Relaxed structures from a DFT study of atomic N adsorbed on Rh(111) precovered with 13.9 F per nm²

They can include metastable forms and reference structures, such as a clean host or a free molecule. Learned potentials proposed many of the starting structures, and made any amorphous part.

A slab (F14NRh64), relaxed in rev-vdW-DF2 with the first 32 atoms held:
79
Lattice="10.7803 0 0 -5.3901 9.336 0 0 0 22.5" pbc="T T F"
Rh 0 1.556 6
Rh 2.695 1.556 6
Rh 5.39 1.556 6
Rh 8.085 1.556 6
Rh -1.347 3.89 6
Rh 1.347 3.89 6
Rh 4.043 3.89 6
Rh 6.738 3.89 6
Rh -2.695 6.224 6
Rh 0 6.224 6
Rh 2.695 6.224 6
Rh 5.39 6.224 6
Rh -4.043 8.558 6
Rh -1.348 8.558 6
Rh 1.348 8.558 6
Rh 4.043 8.558 6
Rh 1.347 0.778 8.2
Rh 4.043 0.778 8.2
Rh 6.738 0.778 8.2
Rh 9.433 0.778 8.2
Rh 0 3.112 8.2
Rh 2.695 3.112 8.2
Rh 5.39 3.112 8.2
Rh 8.085 3.112 8.2
Rh -1.347 5.446 8.2
Rh 1.347 5.446 8.2
Rh 4.043 5.446 8.2
Rh 6.738 5.446 8.2
Rh -2.695 7.78 8.2
Rh 0 7.78 8.2
Rh 2.695 7.78 8.2
Rh 5.39 7.78 8.2
Rh 1.335 2.379 10.348
Rh 2.643 0.032 10.403
Rh 5.349 0.033 10.397
Rh 8.045 0.026 10.37
Rh 10.725 0.034 10.397
Rh -1.357 2.375 10.352
Rh 3.998 2.362 10.398
Rh 6.685 2.359 10.394
Rh -0.047 4.704 10.401
Rh 2.651 4.695 10.405
Rh 5.344 4.696 10.407
Rh 8.036 4.699 10.398
Rh -1.394 7.038 10.403
Rh 1.311 7.004 10.37
Rh 3.983 7.008 10.384
Rh 6.679 7.039 10.399
Rh 0.032 1.578 12.486
Rh 8.134 1.63 12.544
Rh 1.359 3.848 12.549
Rh 2.719 1.538 12.552
Rh 5.432 1.537 12.576
Rh -1.308 3.879 12.559
Rh 4.072 3.869 12.57
Rh 6.768 3.865 12.556
Rh -2.665 6.215 12.564
Rh 0.041 6.216 12.564
Rh 2.731 6.183 12.599
Rh 5.428 6.207 12.557
Rh 1.349 8.533 12.574
Rh -4.049 8.568 12.573
Rh -1.312 8.555 12.554
Rh 4.077 8.562 12.602
N 8.076 0.091 13.572
F 3.269 2.761 14.142
F 4.728 5.014 14.147
F 7.346 5.113 14.137
F -2.106 7.45 14.135
F 1.906 0.428 14.154
F 4.673 0.436 14.165
F 0.525 2.63 14.155
F 6.037 2.688 14.174
F 8.694 2.748 14.197
F -0.738 5.093 14.152
F 1.921 5.064 14.155
F 3.412 7.199 14.22
F 0.623 7.455 14.185
F 5.946 7.515 14.164

A slab (F14NRh64), relaxed in rev-vdW-DF2 with the first 32 atoms held:
79
Lattice="10.7803 0 0 -5.3901 9.336 0 0 0 22.5" pbc="T T F"
Rh 0 1.556 6
Rh 2.695 1.556 6
Rh 5.39 1.556 6
Rh 8.085 1.556 6
Rh -1.347 3.89 6
Rh 1.347 3.89 6
Rh 4.043 3.89 6
Rh 6.738 3.89 6
Rh -2.695 6.224 6
Rh 0 6.224 6
Rh 2.695 6.224 6
Rh 5.39 6.224 6
Rh -4.043 8.558 6
Rh -1.348 8.558 6
Rh 1.348 8.558 6
Rh 4.043 8.558 6
Rh 1.347 0.778 8.2
Rh 4.043 0.778 8.2
Rh 6.738 0.778 8.2
Rh 9.433 0.778 8.2
Rh 0 3.112 8.2
Rh 2.695 3.112 8.2
Rh 5.39 3.112 8.2
Rh 8.085 3.112 8.2
Rh -1.347 5.446 8.2
Rh 1.347 5.446 8.2
Rh 4.043 5.446 8.2
Rh 6.738 5.446 8.2
Rh -2.695 7.78 8.2
Rh 0 7.78 8.2
Rh 2.695 7.78 8.2
Rh 5.39 7.78 8.2
Rh 1.307 2.339 10.348
Rh 2.67 4.701 10.348
Rh 2.653 0.016 10.401
Rh 5.347 0.024 10.4
Rh 8.039 0.026 10.424
Rh 10.747 0.003 10.382
Rh 9.404 2.321 10.378
Rh 3.99 2.365 10.399
Rh 6.695 2.359 10.4
Rh -0.019 4.679 10.398
Rh 5.356 4.696 10.401
Rh 8.054 4.693 10.398
Rh -1.385 7.016 10.398
Rh 1.344 7.033 10.378
Rh 4.023 7.029 10.382
Rh 6.694 7.027 10.404
Rh -0.003 1.547 12.503
Rh 2.672 1.541 12.53
Rh 4.045 3.918 12.529
Rh 6.771 3.888 12.545
Rh 2.702 6.231 12.503
Rh -1.329 8.53 12.545
Rh 4.028 8.566 12.534
Rh 8.136 1.534 12.592
Rh 5.381 1.561 12.559
Rh -1.34 3.849 12.592
Rh 1.39 3.865 12.579
Rh -2.655 6.201 12.579
Rh 0.039 6.238 12.592
Rh 5.385 6.235 12.607
Rh 1.391 8.524 12.593
Rh -4.055 8.556 12.607
N 0.026 4.653 13.619
F 2.055 0.36 14.149
F 4.569 0.513 14.122
F 7.223 0.497 14.147
F 5.883 2.787 14.122
F 2.683 3.116 14.121
F 4.758 5.041 14.15
F 8.577 2.802 14.182
F 7.422 5.095 14.161
F -2.05 7.363 14.161
F 6.092 7.374 14.17
F 0.514 7.508 14.183
F 0.033 1.72 14.386
F 2.57 6.114 14.386
F 3.98 8.596 14.416

A slab (F14NRh64), relaxed in rev-vdW-DF2 with the first 32 atoms held:
79
Lattice="10.7803 0 0 -5.3901 9.336 0 0 0 22.5" pbc="T T F"
Rh 0 1.556 6
Rh 2.695 1.556 6
Rh 5.39 1.556 6
Rh 8.085 1.556 6
Rh -1.347 3.89 6
Rh 1.347 3.89 6
Rh 4.043 3.89 6
Rh 6.738 3.89 6
Rh -2.695 6.224 6
Rh 0 6.224 6
Rh 2.695 6.224 6
Rh 5.39 6.224 6
Rh -4.043 8.558 6
Rh -1.348 8.558 6
Rh 1.348 8.558 6
Rh 4.043 8.558 6
Rh 1.347 0.778 8.2
Rh 4.043 0.778 8.2
Rh 6.738 0.778 8.2
Rh 9.433 0.778 8.2
Rh 0 3.112 8.2
Rh 2.695 3.112 8.2
Rh 5.39 3.112 8.2
Rh 8.085 3.112 8.2
Rh -1.347 5.446 8.2
Rh 1.347 5.446 8.2
Rh 4.043 5.446 8.2
Rh 6.738 5.446 8.2
Rh -2.695 7.78 8.2
Rh 0 7.78 8.2
Rh 2.695 7.78 8.2
Rh 5.39 7.78 8.2
Rh -0.015 0.032 10.377
Rh 2.653 0.021 10.403
Rh 5.336 0.025 10.39
Rh 8.056 0.032 10.374
Rh 9.391 2.328 10.361
Rh 1.3 2.355 10.406
Rh 4 2.352 10.407
Rh 6.693 2.355 10.396
Rh -0.039 4.683 10.382
Rh 2.643 4.662 10.36
Rh 5.334 4.701 10.395
Rh 8.038 4.704 10.393
Rh -1.387 7.031 10.412
Rh 1.305 7.034 10.39
Rh 3.996 7.032 10.39
Rh 6.685 7.038 10.398
Rh 5.42 1.511 12.544
Rh -1.341 3.876 12.485
Rh 4.068 3.891 12.536
Rh 6.777 3.891 12.541
Rh -0.039 6.202 12.521
Rh -4.044 8.542 12.54
Rh -0.002 1.541 12.551
Rh 2.714 1.541 12.577
Rh 8.113 1.588 12.568
Rh 1.342 3.911 12.572
Rh -2.653 6.186 12.569
Rh 2.672 6.163 12.609
Rh 5.42 6.203 12.567
Rh -1.248 8.533 12.586
Rh 4.033 8.543 12.632
Rh 1.388 8.519 12.654
N 2.727 7.675 13.716
F 1.878 0.481 14.126
F 3.288 2.736 14.128
F 5.905 2.85 14.1
F 0.514 2.855 14.139
F -2.265 7.529 14.107
F 4.654 0.359 14.19
F 9.978 0.474 14.181
F 7.219 0.636 14.192
F 8.726 2.907 14.151
F 2.052 4.997 14.202
F 7.405 5.123 14.165
F 4.646 5.157 14.153
F 5.863 7.454 14.15
F -0.134 6.179 14.416
